Relaxed crystal structures

Na3Mn2Cl8 (C2/c), relaxed in r2SCAN+U:
{"group": "I2/a", "cell": {"a": 13.421, "b": 7.585, "c": 12.029, "beta": 91.56}, "sites": [["Mn", "4a", 0, 0, 0], ["Mn", "4c", 0.25, 0.75, 0.25], ["Na", "8f", -0.0126, -0.0294, 0.2862], ["Na", "4e", 0.25, 0.2394, 0], ["Cl", "8f", 0.1475, 1.0036, 0.1391], ["Cl", "8f", 0.1926, 0.5362, 0.1317], ["Cl", "8f", 0.8957, 0.207, 0.1324], ["Cl", "8f", 0.9332, 0.7505, 0.096]]}

Na3Mn2Cl8 (C2/c), relaxed in HSE06:
{"group": "I2/a", "cell": {"a": 13.388, "b": 7.774, "c": 12.279, "beta": 91.36}, "sites": [["Mn", "4a", 0, 0, 0], ["Mn", "4c", 0.25, 0.75, 0.25], ["Na", "8f", -0.007, -0.0142, 0.2837], ["Na", "4e", 0.25, 0.2438, 0], ["Cl", "8f", 0.1459, 0.0076, 0.1327], ["Cl", "8f", 0.192, 0.5423, 0.1376], ["Cl", "8f", 0.889, 0.2194, 0.1406], ["Cl", "8f", 0.9317, 0.7616, 0.1002]]}

NaMnCl3 (I-4), relaxed in r2SCAN+U:
{"group": "I-4", "cell": {"a": 9.328, "c": 12.822}, "sites": [["Mn", "8g", -0.0005, 0.7477, 0.1241], ["Na", "8g", 0.064, 0.7594, 0.6322], ["Cl", "4e", 0, 0, 0.22], ["Cl", "4f", 0, 0.5, 0.0325], ["Cl", "8g", 0.2028, 0.8002, 0.0036], ["Cl", "8g", 0.7957, 0.6976, 0.2454]]}

Na2MnCl6 (P21/c), relaxed in r2SCAN+U:
{"group": "P2_1/n", "cell": {"a": 6.474, "b": 6.825, "c": 9.336, "beta": 88.66}, "sites": [["Mn", "2a", 0, 0, 0], ["Na", "4e", 0.4697, 0.0886, 0.2417], ["Cl", "4e", 0.8892, 0.9769, 0.2347], ["Cl", "4e", 0.1737, 0.284, 0.0517], ["Cl", "4e", 0.2874, 0.818, 0.0529]]}

Na2MnCl4 (P42/mmc), relaxed in r2SCAN+U:
{"group": "P4_2/mmc", "cell": {"a": 7.807, "c": 11.029}, "sites": [["Mn", "2a", 0, 0, 0], ["Mn", "2c", 0, 0.5, 0], ["Na", "8n", 0.2611, 0.2611, 0.25], ["Cl", "8q", 0.216, 0.24, 0], ["Cl", "2e", 0, 0, 0.25], ["Cl", "2f", 0.5, 0.5, 0.25], ["Cl", "4i", 0, 0.5, 0.2259]]}
